Relaxed structures from a DFT study of these cases:
- the open step along [1-100] on the (0001) surface of Co (P63/mmc); unreconstructed, one layer high, from the vicinal (11-26) surface with terraces 3.7 Å wide
- the (11-26) surface of Co (P63/mmc); unreconstructed, vicinal to (0001)

They can include metastable forms, forms that only their symmetry keeps from distorting, and reference structures, such as a clean host or a free molecule. Many lattices were held, and may come from another functional.

A slab (54 Co atoms, net moment 87.7 μB), relaxed in PBEsol:
54
Lattice="4.2503 0 0 0 8.3595 0 0 0 27.1" pbc="T T F"
Co 2.448 0.633 6.143
Co 1.802 4.813 6.143
Co 0.326 1.673 6.643
Co 3.924 5.852 6.643
Co 2.47 2.761 7.16
Co 1.781 6.94 7.16
Co 0.319 3.83 7.673
Co 3.931 8.01 7.673
Co 1.766 0.75 8.338
Co 2.484 4.93 8.338
Co 3.892 1.816 8.906
Co 0.358 5.996 8.906
Co 1.766 2.908 9.471
Co 2.484 7.088 9.471
Co 3.904 3.969 10.056
Co 0.346 8.149 10.056
Co 2.478 0.873 10.658
Co 1.772 5.053 10.658
Co 0.357 1.952 11.226
Co 3.893 6.132 11.226
Co 2.483 3.037 11.804
Co 1.767 7.216 11.804
Co 0.354 4.113 12.387
Co 3.896 8.292 12.387
Co 1.771 1.014 12.97
Co 2.479 5.194 12.97
Co 3.896 2.09 13.55
Co 0.354 6.27 13.55
Co 1.771 3.165 14.13
Co 2.479 7.345 14.13
Co 0.354 0.067 14.713
Co 3.896 4.247 14.713
Co 2.483 1.143 15.296
Co 1.767 5.323 15.296
Co 0.357 2.228 15.874
Co 3.893 6.407 15.874
Co 2.478 3.307 16.442
Co 1.772 7.487 16.442
Co 3.904 0.211 17.044
Co 0.346 4.391 17.044
Co 1.766 1.272 17.629
Co 2.484 5.452 17.629
Co 3.892 2.363 18.194
Co 0.358 6.543 18.194
Co 1.766 3.43 18.762
Co 2.484 7.609 18.762
Co 0.319 0.35 19.427
Co 3.931 4.53 19.427
Co 2.47 1.419 19.94
Co 1.781 5.599 19.94
Co 0.326 2.507 20.457
Co 3.924 6.687 20.457
Co 2.448 3.547 20.957
Co 1.802 7.726 20.957

A slab (40 Co atoms, net moment 65.8 μB), relaxed in PBEsol:
40
Lattice="4.2503 0 0 0 8.3595 0 0 0 23" pbc="T T F"
Co 2.865 0.213 6.122
Co 3.51 4.392 6.122
Co 0.741 1.256 6.625
Co 1.384 5.436 6.625
Co 2.847 2.341 7.14
Co 3.528 6.521 7.14
Co 0.742 3.415 7.652
Co 1.383 7.594 7.652
Co 3.549 0.336 8.317
Co 2.827 4.516 8.317
Co 1.424 1.408 8.891
Co 0.701 5.588 8.891
Co 3.549 2.499 9.456
Co 2.827 6.679 9.456
Co 1.408 3.558 10.036
Co 0.717 7.738 10.036
Co 2.835 0.469 10.64
Co 3.54 4.648 10.64
Co 0.704 1.543 11.21
Co 1.421 5.723 11.21
Co 2.829 2.637 11.79
Co 3.547 6.817 11.79
Co 0.71 3.711 12.36
Co 1.415 7.891 12.36
Co 3.533 0.622 12.964
Co 2.842 4.802 12.964
Co 1.424 1.681 13.544
Co 0.702 5.861 13.544
Co 3.549 2.772 14.109
Co 2.826 6.952 14.109
Co 1.424 3.843 14.683
Co 0.702 8.023 14.683
Co 2.867 0.765 15.348
Co 3.508 4.945 15.348
Co 0.722 1.839 15.86
Co 1.403 6.018 15.86
Co 2.866 2.924 16.375
Co 3.509 7.104 16.375
Co 0.74 3.967 16.878
Co 1.385 8.147 16.878
